Relaxed structures: Cs5LiSe3

In Cs5LiSe3 at 2 GPa, every Se atom was replaced by S or Te. Each began in the structure of Cs5LiSe3, and the atoms and the lattice relaxed at 2 GPa within its symmetry.

Cs5LiS3 (P-62m), at 2 GPa, relaxed in PBE (VASP):
{"group": "P-62m", "cell": {"a": 8.827, "c": 4.833}, "sites": [["Cs", "2c", "1/3", "2/3", 0], ["Cs", "3g", 0, 0.7088, 0.5], ["Li", "1a", 0, 0, 0], ["S", "3f", 0, 0.2696, 0]]}

Cs5LiTe3 (P-62m), at 2 GPa, relaxed in PBE (VASP):
{"group": "P-62m", "cell": {"a": 9.701, "c": 5.007}, "sites": [["Cs", "2c", "1/3", "2/3", 0], ["Cs", "3g", 0, 0.6971, 0.5], ["Li", "1a", 0, 0, 0], ["Te", "3f", 0, 0.279, 0]]}
